Relaxed surfaces of BiSbSe3 (P21/m)

Miller indices refer to the conventional cell with roughly a = 7.1 Å, b = 12.2 Å, c = 13.6 Å, beta = 100.0°. A slab's termination, or an adsorbate's site, needn't be the most stable one. Unless it was free, the lattice is the bulk crystal's, which may come from another functional.

A (001) slab (8 Bi, 8 Sb and 24 Se atoms), relaxed in r2SCAN+rVV10:
40
Lattice="7.0852 0 0 0 12.2728 0 0 0 25.1435" pbc="T T F"
Se 6.786 3.068 7.108
Se 2.811 0.845 7.221
Se 2.811 5.291 7.221
Se 6.307 7.06 7.288
Se 2.937 9.205 7.338
Se 6.307 11.349 7.288
Sb 0.609 1.127 8.601
Sb 0.609 5.009 8.601
Sb 3.98 7.065 8.698
Sb 3.98 11.344 8.698
Bi 0.449 9.205 8.847
Se 1.709 3.068 10.799
Se 1.646 7.199 10.809
Se 1.646 11.21 10.809
Se 5.208 1.034 10.851
Se 5.208 5.102 10.851
Se 5.246 9.205 10.865
Bi 6.513 3.068 12.452
Bi 2.917 1.003 12.583
Bi 2.917 5.133 12.583
Bi 6.329 7.14 12.561
Bi 6.329 11.269 12.561
Bi 2.733 9.205 12.692
Se 0.515 1.062 14.335
Se 4 3.068 14.279
Se 0.515 5.074 14.335
Se 4.038 7.171 14.292
Se 0.452 9.205 14.344
Se 4.038 11.239 14.292
Bi 1.712 3.068 16.297
Sb 5.266 0.929 16.445
Sb 5.266 5.208 16.445
Sb 1.552 7.264 16.543
Sb 1.552 11.145 16.543
Se 6.309 3.068 17.805
Se 2.939 0.923 17.855
Se 2.939 5.213 17.855
Se 6.435 6.982 17.922
Se 6.435 11.428 17.922
Se 2.46 9.205 18.036
